Relaxed surfaces of MnFe7 (I4/mmm)

Miller indices refer to the conventional cell with roughly a = 4.0 Å, c = 11.3 Å. A slab's termination, or an adsorbate's site, needn't be the most stable one. Unless it was free, the lattice is the bulk crystal's, which may come from another functional.

A (001) slab (14 Fe and 2 Mn atoms, net moment 46.9 μB), relaxed in r2SCAN with the first 8 atoms held:
16
Lattice="4.0977 0 0 0 4.0977 0 0 0 24.3901" pbc="T T F"
Fe 0 0 10.023
Fe 2.049 2.049 10.064
Fe 2.049 0 11.443
Fe 0 2.049 11.443
Fe 0 0 12.947
Mn 2.049 2.049 12.947
Fe 2.049 0 14.45
Fe 0 2.049 14.45
Mn 0 0 7.008
Fe 2.049 2.049 7.253
Fe 2.049 0 8.609
Fe 0 2.049 8.609
Fe 0 0 15.885
Fe 2.049 2.049 15.87
Fe 2.049 0 17.203
Fe 0 2.049 17.203

A (110) slab (28 Fe and 4 Mn atoms, net moment 92.9 μB), relaxed in r2SCAN with the first 16 atoms held:
32
Lattice="5.795 0 0 -2.8975 5.8069 0 0 0 24.4213" pbc="T T F"
Fe 1.449 1.504 10.038
Fe 4.346 1.504 10.038
Fe -1.449 4.303 10.038
Fe 1.449 4.303 10.038
Fe 0 0 11.486
Mn 2.898 0 11.486
Fe 0 2.924 11.486
Fe 2.898 2.883 11.486
Fe 1.449 1.504 12.935
Fe 4.346 1.504 12.935
Fe -1.449 4.303 12.935
Fe 1.449 4.303 12.935
Mn 0 0 14.384
Fe 2.898 0 14.384
Fe 0 2.883 14.384
Fe 2.898 2.924 14.384
Fe 1.526 1.519 7.205
Fe 4.269 1.519 7.205
Fe -1.371 4.288 7.205
Fe 1.371 4.288 7.205
Mn 0 0 8.571
Fe 2.898 0 8.591
Fe 0 2.854 8.563
Fe 2.898 2.953 8.563
Fe 1.467 1.473 15.855
Fe 4.328 1.473 15.855
Fe -1.431 4.334 15.855
Fe 1.431 4.334 15.855
Fe 0 0 17.149
Fe 0 2.879 17.175
Fe 2.898 2.928 17.175
Mn 2.898 0 17.437

A (114) slab (35 Fe and 5 Mn atoms, net moment 115.3 μB), relaxed in r2SCAN:
40
Lattice="5.795 0 0 2.8975 8.2038 0 0 0 22.5571" pbc="T T F"
Mn 5.795 0.047 6.999
Fe 4.308 6.092 7.191
Fe 7.282 6.092 7.191
Fe 1.53 2.119 7.286
Fe 4.265 2.119 7.286
Fe 2.898 4.132 7.267
Fe 5.795 4.116 7.275
Fe 5.795 8.187 7.302
Fe 1.433 0.047 9.224
Fe 4.362 0.047 9.224
Fe 5.795 2.049 9.206
Fe 4.353 4.087 9.22
Fe 7.237 4.087 9.22
Fe 2.898 6.166 9.231
Mn 5.795 6.177 9.21
Fe 2.898 2.069 9.28
Fe 2.898 0.003 11.276
Fe 5.795 0.014 11.282
Fe 1.435 2.021 11.25
Fe 4.36 2.021 11.25
Mn 2.898 4.11 11.279
Fe 5.795 4.11 11.279
Fe 4.36 6.199 11.307
Fe 7.23 6.199 11.307
Mn 5.795 2.043 13.347
Fe 2.898 2.055 13.327
Fe 4.353 4.133 13.338
Fe 7.237 4.133 13.338
Fe 2.898 6.151 13.277
Fe 4.362 8.174 13.333
Fe 7.228 8.174 13.333
Fe 5.795 6.172 13.351
Fe 5.795 0.034 15.255
Fe 2.898 4.089 15.29
Fe 5.795 4.105 15.282
Fe 4.265 6.101 15.271
Fe 7.325 6.101 15.271
Fe 1.487 2.128 15.366
Fe 4.308 2.128 15.366
Mn 5.795 8.174 15.558

A (100) slab (42 Fe and 6 Mn atoms, net moment 137.9 μB), relaxed in r2SCAN:
48
Lattice="4.0977 0 0 0 11.6137 0 0 0 24.5243" pbc="T T F"
Mn 0 0 6.877
Fe 2.049 4.314 7.144
Fe 2.049 7.3 7.144
Fe 0 2.93 7.167
Fe 0 8.684 7.167
Fe 2.049 1.545 7.279
Fe 0 5.807 7.307
Fe 2.049 10.069 7.279
Fe 0 1.474 9.118
Fe 0 10.139 9.118
Fe 2.049 0 9.206
Fe 2.049 2.945 9.202
Fe 0 4.311 9.217
Mn 2.049 5.807 9.189
Fe 0 7.302 9.217
Fe 2.049 8.669 9.202
Mn 0 0 11.193
Fe 2.049 1.51 11.233
Fe 0 2.877 11.236
Fe 0 8.737 11.236
Fe 2.049 10.104 11.233
Fe 2.049 4.316 11.261
Fe 0 5.807 11.255
Fe 2.049 7.298 11.261
Fe 2.049 0 13.269
Fe 0 1.491 13.263
Fe 2.049 2.93 13.288
Fe 0 4.297 13.291
Mn 2.049 5.807 13.331
Fe 0 7.317 13.291
Fe 2.049 8.684 13.288
Fe 0 10.123 13.263
Mn 0 0 15.336
Fe 2.049 1.495 15.308
Fe 0 2.862 15.322
Fe 0 5.807 15.318
Fe 0 8.752 15.322
Fe 2.049 10.118 15.308
Fe 2.049 4.332 15.406
Fe 2.049 7.281 15.406
Fe 2.049 0 17.217
Fe 0 4.262 17.245
Fe 0 7.352 17.245
Fe 0 1.493 17.38
Fe 2.049 2.877 17.358
Fe 2.049 8.737 17.358
Fe 0 10.121 17.38
Mn 2.049 5.807 17.647

A (101) slab (42 Fe and 6 Mn atoms, net moment 139.6 μB), relaxed in r2SCAN:
48
Lattice="6.4896 0 0 2.5874 7.7763 0 0 0 25.8727" pbc="T T F"
Mn 6.378 0.094 7.195
Fe 1.956 1.676 7.802
Fe 3.168 5.31 7.784
Fe 4.071 2.983 8.141
Fe 5.064 6.967 8.08
Fe 5.909 4.584 8.488
Fe 4.385 0.646 8.68
Fe 6.407 2.135 9.131
Fe 7.76 6.114 9.148
Fe 1.952 3.686 9.371
Fe 3.266 7.544 9.556
Fe 3.928 5.157 10.006
Fe 2.572 1.322 10.074
Fe 4.496 2.815 10.538
Fe 5.776 6.714 10.49
Mn 5.203 0.414 11.04
Mn 6.519 4.315 10.954
Fe 0.682 1.926 11.539
Fe 2.005 5.812 11.513
Fe 2.571 3.46 11.93
Fe 3.87 7.352 11.969
Fe 4.506 4.979 12.405
Fe 3.198 1.093 12.471
Fe 5.196 2.59 12.936
Fe 6.49 6.478 12.936
Fe 7.194 4.086 13.402
Fe 5.886 0.2 13.468
Fe 1.331 1.72 13.943
Fe 2.619 5.604 13.904
Fe 3.221 3.253 14.333
Fe 4.484 7.144 14.36
Mn 5.189 4.765 14.833
Mn 3.873 0.865 14.919
Fe 5.896 2.364 15.335
Fe 7.203 6.242 15.383
Fe 1.33 3.858 15.799
Fe 6.464 0.023 15.867
Fe 3.224 5.412 16.317
Fe 1.951 1.493 16.501
Fe 3.985 3.045 16.741
Fe 5.219 6.842 16.724
Fe 6.007 4.533 17.192
Fe 4.483 0.595 17.384
Fe 6.321 2.196 17.732
Fe 7.915 5.989 17.792
Fe 1.946 3.503 18.071
Fe 3.321 7.646 18.089
Mn 4.014 5.085 18.678

A (112) slab (28 Fe and 4 Mn atoms, net moment 93 μB), relaxed in r2SCAN with the first 12 atoms held:
32
Lattice="5.795 0 0 0 6.4896 0 0 0 24.0257" pbc="T T F"
Fe 2.898 0.029 10.413
Fe 0 6.482 10.395
Fe 1.449 4.601 11.075
Fe 4.346 4.601 11.075
Fe 0 2.609 11.7
Mn 2.898 2.609 11.7
Fe 1.449 0.616 12.325
Fe 4.346 0.616 12.325
Fe 0 5.225 13.006
Fe 2.898 5.189 12.988
Fe 1.449 3.307 13.668
Fe 4.346 3.307 13.668
Fe 1.539 3.299 7.277
Fe 4.256 3.299 7.277
Fe 2.898 1.349 7.835
Fe 0 1.425 7.884
Fe 1.491 5.879 8.441
Fe 4.304 5.879 8.441
Mn 0 3.931 9.13
Fe 2.898 3.91 9.158
Fe 1.441 1.917 9.746
Fe 4.354 1.917 9.746
Mn 0 1.325 14.315
Fe 2.898 1.319 14.261
Fe 1.461 5.804 14.925
Fe 4.334 5.804 14.925
Fe 0 3.896 15.602
Fe 2.898 3.897 15.581
Fe 1.54 1.919 16.224
Fe 4.255 1.919 16.224
Fe 0 6.452 16.678
Mn 2.898 6.286 16.996

A (116) slab (49 Fe and 7 Mn atoms, net moment 162 μB), relaxed in r2SCAN with the first 20 atoms held:
56
Lattice="5.795 0 0 0 10.4537 0 0 0 25.1011" pbc="T T F"
Fe 1.449 7.675 10.805
Fe 4.346 7.675 10.805
Fe 2.898 9.646 11.147
Fe 0 9.668 11.181
Fe 1.449 1.186 11.523
Fe 4.346 1.186 11.523
Fe 0 3.226 11.969
Mn 2.898 3.226 11.969
Fe 1.449 5.266 12.414
Fe 4.346 5.266 12.414
Fe 0 7.237 12.757
Fe 2.898 7.259 12.79
Fe 1.449 9.23 13.133
Fe 4.346 9.23 13.133
Mn 0 0.816 13.578
Fe 2.898 0.816 13.578
Fe 1.449 2.856 14.024
Fe 4.346 2.856 14.024
Fe 0 4.85 14.4
Fe 2.898 4.827 14.366
Mn 0 10.256 7.111
Fe 2.898 0.023 7.344
Fe 1.435 1.964 7.656
Fe 4.36 1.964 7.656
Fe 2.898 3.95 7.993
Fe 0 3.985 8.019
Fe 1.512 5.909 8.34
Fe 4.283 5.909 8.34
Mn 2.898 8.06 8.623
Fe 0 8.008 8.83
Fe 1.435 10.063 9.204
Fe 4.36 10.063 9.204
Fe 0 1.586 9.561
Fe 2.898 1.603 9.594
Fe 1.447 3.588 9.921
Fe 4.348 3.588 9.921
Mn 0 5.646 10.34
Fe 2.898 5.623 10.364
Fe 1.437 6.808 14.784
Fe 4.359 6.808 14.784
Mn 2.898 8.847 15.224
Fe 0 8.872 15.19
Fe 1.449 0.447 15.605
Fe 4.346 0.447 15.605
Fe 2.898 2.423 15.956
Fe 0 2.463 15.972
Fe 1.531 4.4 16.353
Fe 4.265 4.4 16.353
Fe 2.898 6.51 16.705
Mn 0 6.407 16.949
Fe 1.352 8.589 17.216
Fe 4.443 8.589 17.216
Fe 0 0.139 17.53
Fe 2.898 0.074 17.529
Fe 1.472 2.092 17.827
Fe 4.323 2.092 17.827

A (211) slab (84 Fe and 12 Mn atoms, net moment 279.9 μB), relaxed in r2SCAN:
96
Lattice="8.7004 0 0 -3.8914 12.3822 0 0 0 25.1409" pbc="T T F"
Fe 0.052 8.11 7.349
Fe 6.559 3.999 7.521
Fe 4.612 10.199 7.507
Fe 1.95 6.12 7.713
Fe 0.098 12.31 7.703
Fe -0.496 1.956 7.881
Mn 3.923 4.008 7.879
Fe -2.446 8.147 7.853
Mn 1.94 10.133 7.885
Fe -0.484 5.894 8.302
Fe -2.422 12.034 8.313
Fe 5.806 1.799 8.455
Fe 3.839 8.006 8.457
Fe 1.403 3.9 8.679
Fe -0.565 10.111 8.672
Fe 5.777 5.897 8.968
Fe 3.863 12.104 8.976
Fe 3.423 1.744 9.183
Fe 1.466 7.928 9.211
Fe -0.929 3.73 9.462
Fe -2.895 9.926 9.471
Fe 3.328 5.833 9.602
Fe 1.4 12.014 9.61
Mn 0.975 1.65 9.877
Mn -0.977 7.857 9.866
Fe 5.322 3.663 10.027
Fe 3.365 9.86 10.031
Fe 0.944 5.744 10.326
Fe -1.003 11.954 10.295
Fe 7.214 1.604 10.522
Fe 5.256 7.795 10.517
Fe 2.884 3.624 10.737
Fe 0.938 9.827 10.778
Fe -1.427 5.628 11.011
Fe -3.371 11.817 11.026
Fe 4.85 1.495 11.192
Fe 2.901 7.678 11.21
Fe 0.467 3.58 11.475
Fe -1.487 9.778 11.473
Mn 4.808 5.575 11.624
Mn 2.866 11.762 11.634
Fe 2.464 1.419 11.905
Fe 0.511 7.601 11.922
Fe 6.745 3.485 12.107
Fe 4.793 9.663 12.109
Fe 0.434 11.744 12.35
Fe 2.378 5.546 12.365
Fe 0.005 1.354 12.58
Fe -1.951 7.549 12.561
Fe 4.377 3.357 12.776
Fe 2.429 9.542 12.791
Fe 0.009 5.419 13.034
Fe -1.929 11.622 13.032
Fe 6.244 1.303 13.218
Fe 4.29 7.484 13.236
Mn 1.947 3.328 13.517
Mn -0.003 9.524 13.507
Fe 6.287 5.323 13.666
Fe 4.351 11.508 13.668
Fe 3.854 1.225 13.931
Fe 1.904 7.408 13.949
Fe -0.519 3.275 14.13
Fe -2.466 9.468 14.115
Fe 3.87 5.279 14.404
Fe 1.925 11.459 14.363
Fe 1.498 1.108 14.624
Fe -0.459 7.299 14.619
Fe 5.811 3.159 14.815
Fe 3.867 9.331 14.846
Fe 1.432 5.24 15.114
Fe -0.502 11.426 15.11
Mn 7.732 1.047 15.275
Mn 5.779 7.254 15.264
Fe 3.427 3.07 15.539
Fe 1.464 9.271 15.53
Fe -1.017 5.173 15.679
Fe -2.942 11.36 15.67
Fe 5.289 0.975 15.93
Fe 3.332 7.159 15.958
Fe 0.978 3.007 16.173
Fe -0.999 9.182 16.165
Fe 5.352 5.004 16.462
Fe 3.429 11.174 16.469
Fe 2.915 0.897 16.684
Fe 0.948 7.104 16.686
Fe 7.239 3.01 16.839
Fe 5.286 9.252 16.828
Fe 0.501 0.756 17.288
Mn 2.831 4.896 17.262
Fe -1.45 6.947 17.26
Mn 0.923 11.153 17.256
Fe 4.805 2.783 17.428
Fe 2.765 8.975 17.438
Fe 0.196 4.904 17.62
Fe -1.749 11.086 17.634
Fe 6.703 0.793 17.792

A (105) slab (42 Fe and 6 Mn atoms, net moment 138.7 μB), relaxed in r2SCAN with the first 18 atoms held:
48
Lattice="4.0977 0 0 -2.0489 11.7756 0 0 0 26.1064" pbc="T T F"
Fe 2.049 4.986 10.884
Fe 2.049 7.509 11.181
Fe 2.049 10.033 11.479
Fe 0 0.74 11.704
Fe 0 3.203 11.894
Mn 0 5.727 12.192
Fe 0 8.251 12.489
Fe 0 10.714 12.679
Fe 2.049 1.421 12.904
Fe 2.049 3.945 13.202
Fe 2.049 6.469 13.5
Fe 2.049 8.951 13.725
Fe 2.049 11.414 13.915
Mn 0 2.162 14.212
Fe 0 4.686 14.51
Fe 0 7.149 14.7
Fe 0 9.632 14.925
Fe 2.049 0.38 15.223
Fe 0 2.755 7.321
Fe 0 5.197 7.499
Fe 0 7.723 7.774
Fe 0 10.158 7.875
Mn 2.049 1.054 8.059
Fe 2.049 3.65 8.38
Fe 2.049 6.128 8.64
Fe 2.049 8.616 8.833
Fe 2.049 11.072 9.179
Fe 0 1.803 9.465
Fe 0 4.291 9.692
Fe 0 6.752 9.898
Mn 0 9.281 10.174
Fe 2.049 0.049 10.429
Fe 2.049 2.511 10.677
Fe 2.049 2.908 15.499
Fe 2.049 5.398 15.779
Fe 2.049 7.85 15.965
Mn 2.049 10.388 16.225
Fe 0 1.131 16.493
Fe 0 3.596 16.694
Fe 0 6.089 16.932
Fe 0 8.583 17.221
Fe 0 11.045 17.564
Fe 2.049 1.773 17.78
Fe 2.049 4.186 17.921
Mn 2.049 6.906 18.324
Fe 2.049 9.533 18.53
Fe 0 0.188 18.615
Fe 0 2.718 18.855

A (314) slab (63 Fe and 9 Mn atoms, net moment 210.1 μB), relaxed in r2SCAN:
72
Lattice="6.4896 0 0 2.5874 12.6971 0 0 0 23.7888" pbc="T T F"
Mn 0.144 0.071 7.106
Fe 5.997 4.783 7.131
Fe 3.476 7.8 7.249
Fe 2.071 1.788 7.297
Fe 4.091 3.235 7.256
Fe 1.379 6.361 7.3
Fe 5.167 9.691 7.306
Fe 7.03 11.382 7.273
Mn 7.744 8.975 8.127
Fe 4.479 1.03 8.3
Fe 1.965 4.15 8.282
Fe 3.939 5.692 8.32
Fe 5.752 7.365 8.273
Fe 6.462 2.629 8.388
Fe 5.094 12.213 8.365
Fe 3.231 10.592 8.457
Mn 6.531 5.283 9.509
Fe 2.022 6.882 9.505
Fe 3.902 8.456 9.499
Fe 5.825 10.069 9.507
Fe 7.765 11.666 9.548
Fe 0.68 0.535 9.555
Fe 2.618 2.119 9.572
Fe 4.523 3.698 9.555
Fe 3.188 0.019 10.744
Mn 5.185 1.572 10.734
Fe 2.585 4.752 10.692
Fe 4.518 6.344 10.673
Fe 6.491 7.926 10.679
Fe 1.971 9.505 10.663
Fe 0.688 3.158 10.761
Fe 3.91 11.112 10.753
Fe 1.278 1.062 11.926
Fe 3.196 2.656 11.904
Fe 5.196 4.231 11.894
Fe 7.196 5.806 11.885
Fe 2.625 7.4 11.863
Fe 4.498 8.998 11.86
Mn 6.49 10.58 11.894
Fe 8.481 12.161 11.929
Fe 3.214 5.304 13.028
Fe 7.204 8.443 13.045
Fe 2.579 10.047 13.036
Fe 3.901 0.536 13.11
Fe 5.874 2.118 13.116
Fe 1.318 3.71 13.097
Mn 5.207 6.89 13.054
Fe 4.519 11.654 13.126
Fe 5.869 4.764 14.234
Fe 7.774 6.343 14.217
Fe 3.222 7.927 14.234
Fe 5.214 9.493 14.241
Fe 0.001 0.006 14.29
Fe 1.881 1.579 14.284
Mn 3.861 3.179 14.28
Fe 7.154 11.09 14.282
Fe 3.258 10.567 15.332
Fe 3.93 5.833 15.401
Fe 7.885 8.946 15.424
Fe 4.64 1.097 15.516
Fe 6.452 2.77 15.468
Fe 1.937 4.312 15.506
Fe 5.913 7.432 15.488
Mn 5.236 12.184 15.661
Fe 0.426 0.662 16.539
Fe 2.523 2.1 16.489
Fe 6.301 5.226 16.533
Fe 1.831 6.674 16.492
Fe 5.95 9.777 16.516
Fe 7.812 11.468 16.483
Fe 4.395 3.679 16.658
Mn 3.758 8.391 16.683

A (213) slab (49 Fe and 7 Mn atoms, net moment 162.3 μB), relaxed in r2SCAN with the first 22 atoms held:
56
Lattice="6.4896 0 0 1.2937 9.071 0 0 0 25.6896" pbc="T T F"
Fe 3.204 8.799 10.638
Fe 1.286 7.221 10.858
Fe 5.895 5.638 11.096
Mn 3.902 4.071 11.281
Fe 1.91 2.504 11.466
Fe 6.518 0.921 11.704
Fe 5.895 8.415 11.924
Fe 3.902 6.848 12.109
Fe 1.91 5.281 12.294
Fe 6.482 3.703 12.515
Fe 4.601 2.12 12.752
Mn 2.609 0.554 12.937
Fe 1.91 8.058 13.122
Fe 6.518 6.475 13.36
Fe 4.601 4.897 13.581
Fe 2.609 3.33 13.765
Fe 0.616 1.763 13.95
Fe 5.189 0.186 14.171
Fe 4.601 7.674 14.409
Mn 2.609 6.107 14.594
Fe 7.106 4.54 14.778
Fe 5.225 2.957 15.016
Fe 4.686 6.777 7.371
Fe 6.57 8.349 7.364
Fe 2.772 5.249 7.655
Mn 5.259 2.047 7.864
Fe 0.734 3.829 7.867
Fe 3.208 0.455 8.142
Fe 2.613 7.909 8.383
Fe 7.15 6.308 8.569
Fe 5.144 4.797 8.851
Fe 3.171 3.188 8.977
Fe 1.255 1.658 9.143
Fe 5.898 0.092 9.456
Mn 5.212 7.596 9.643
Fe 3.215 6.038 9.851
Fe 1.33 4.44 10.059
Fe 5.898 2.852 10.219
Fe 3.884 1.293 10.444
Fe 3.318 1.36 15.258
Fe 2.597 8.896 15.439
Fe 7.104 7.319 15.628
Fe 5.177 5.729 15.812
Fe 3.276 4.144 16.027
Mn 1.311 2.543 16.23
Fe 5.78 1.041 16.418
Fe 5.279 8.498 16.687
Fe 3.323 7.027 16.927
Fe 1.336 5.408 17.028
Fe 5.848 3.836 17.298
Fe 3.823 2.31 17.484
Fe 2.089 0.52 17.635
Fe 5.736 6.383 18.003
Mn 1.217 8.098 17.985
Fe 3.759 4.958 18.218
Fe 1.797 3.517 18.419

A (104) slab (63 Fe and 9 Mn atoms, net moment 209.7 μB), relaxed in r2SCAN:
72
Lattice="4.0977 0 0 0 20.0882 0 0 0 23.8408" pbc="T T F"
Mn 2.049 8.19 7.132
Fe 2.049 5.612 7.173
Fe 2.049 15.648 7.248
Fe 2.049 0.711 7.306
Fe 2.049 3.219 7.329
Fe 2.049 10.757 7.292
Fe 2.049 13.211 7.289
Fe 2.049 18.313 7.295
Fe 0 1.753 8.343
Fe 0 4.224 8.299
Fe 0 14.257 8.283
Mn 0 16.826 8.305
Fe 0 19.38 8.33
Fe 0 6.714 8.402
Fe 0 9.272 8.362
Fe 0 11.768 8.366
Fe 2.049 2.492 9.549
Fe 2.049 10.025 9.534
Fe 2.049 12.51 9.534
Fe 2.049 0.028 9.573
Mn 2.049 5.031 9.566
Fe 2.049 7.573 9.582
Fe 2.049 15.063 9.56
Fe 2.049 17.623 9.576
Fe 0 0.822 10.711
Fe 0 3.37 10.747
Fe 0 10.865 10.699
Mn 0 13.417 10.737
Fe 0 18.427 10.705
Fe 0 5.906 10.801
Fe 0 8.396 10.758
Fe 0 15.954 10.763
Mn 2.049 1.685 11.92
Fe 2.049 6.705 11.912
Fe 2.049 9.193 11.871
Fe 2.049 11.73 11.92
Fe 2.049 16.754 11.928
Fe 2.049 19.232 11.876
Fe 2.049 4.228 11.965
Fe 2.049 14.266 11.97
Fe 0 17.553 13.04
Fe 0 0.001 13.094
Fe 0 2.549 13.129
Fe 0 5.032 13.135
Fe 0 7.505 13.078
Mn 0 10.042 13.104
Fe 0 12.594 13.142
Fe 0 15.063 13.082
Fe 2.049 0.879 14.291
Fe 2.049 3.343 14.268
Fe 2.049 5.836 14.265
Fe 2.049 8.397 14.281
Fe 2.049 10.949 14.307
Fe 2.049 13.434 14.307
Fe 2.049 15.886 14.259
Mn 2.049 18.428 14.275
Fe 0 16.745 15.439
Fe 0 1.618 15.498
Fe 0 4.079 15.511
Mn 0 6.633 15.536
Fe 0 11.691 15.475
Fe 0 14.187 15.478
Fe 0 19.235 15.542
Fe 0 9.202 15.558
Fe 2.049 0.152 16.511
Fe 2.049 2.66 16.534
Fe 2.049 5.146 16.546
Fe 2.049 12.702 16.549
Fe 2.049 7.811 16.592
Fe 2.049 10.248 16.551
Mn 2.049 15.269 16.709
Fe 2.049 17.847 16.668

A (001) slab (56 Fe and 8 Mn atoms, net moment 186.5 μB), relaxed in r2SCAN:
64
Lattice="5.795 0 0 0 11.5901 0 0 0 25.8937" pbc="T T F"
Mn 0 0.046 7.096
Mn 2.898 2.852 7.096
Fe 2.898 0.039 7.341
Fe 0 2.859 7.341
Fe 1.413 4.421 8.632
Fe 4.382 4.421 8.632
Fe 1.484 10.067 8.632
Fe 4.311 10.067 8.632
Fe 1.449 1.449 8.676
Fe 4.346 1.449 8.676
Fe 1.449 7.244 8.672
Fe 4.346 7.244 8.672
Fe 2.898 2.934 10.024
Fe 0 5.823 10.047
Fe 2.898 8.664 10.047
Fe 0 11.553 10.024
Fe 0 2.922 10.078
Fe 2.898 5.814 10.05
Fe 0 8.674 10.05
Fe 2.898 11.565 10.078
Fe 1.449 1.449 11.429
Fe 4.346 1.449 11.429
Fe 1.455 4.366 11.442
Fe 4.34 4.366 11.442
Fe 1.443 10.122 11.442
Fe 4.352 10.122 11.442
Fe 1.449 7.244 11.471
Fe 4.346 7.244 11.471
Mn 0 2.905 12.922
Fe 2.898 2.902 12.93
Fe 0 11.585 12.93
Mn 2.898 11.583 12.922
Fe 0 5.79 12.963
Mn 2.898 5.788 12.971
Mn 0 8.7 12.971
Fe 2.898 8.697 12.963
Fe 1.449 1.449 14.422
Fe 4.346 1.449 14.422
Fe 1.443 4.327 14.452
Fe 4.352 4.327 14.452
Fe 1.449 7.244 14.465
Fe 4.346 7.244 14.465
Fe 1.455 10.161 14.452
Fe 4.34 10.161 14.452
Fe 0 0.028 15.847
Fe 2.898 0.019 15.844
Fe 0 2.878 15.844
Fe 2.898 2.869 15.847
Fe 2.898 5.77 15.815
Fe 0 8.717 15.815
Fe 0 5.758 15.869
Fe 2.898 8.729 15.869
Fe 1.449 1.449 17.222
Fe 4.346 1.449 17.222
Fe 1.449 7.244 17.218
Fe 4.346 7.244 17.218
Fe 1.484 4.272 17.261
Fe 4.311 4.272 17.261
Fe 1.413 10.216 17.261
Fe 4.382 10.216 17.261
Fe 2.898 5.834 18.552
Fe 0 8.654 18.552
Mn 0 5.841 18.798
Mn 2.898 8.647 18.798
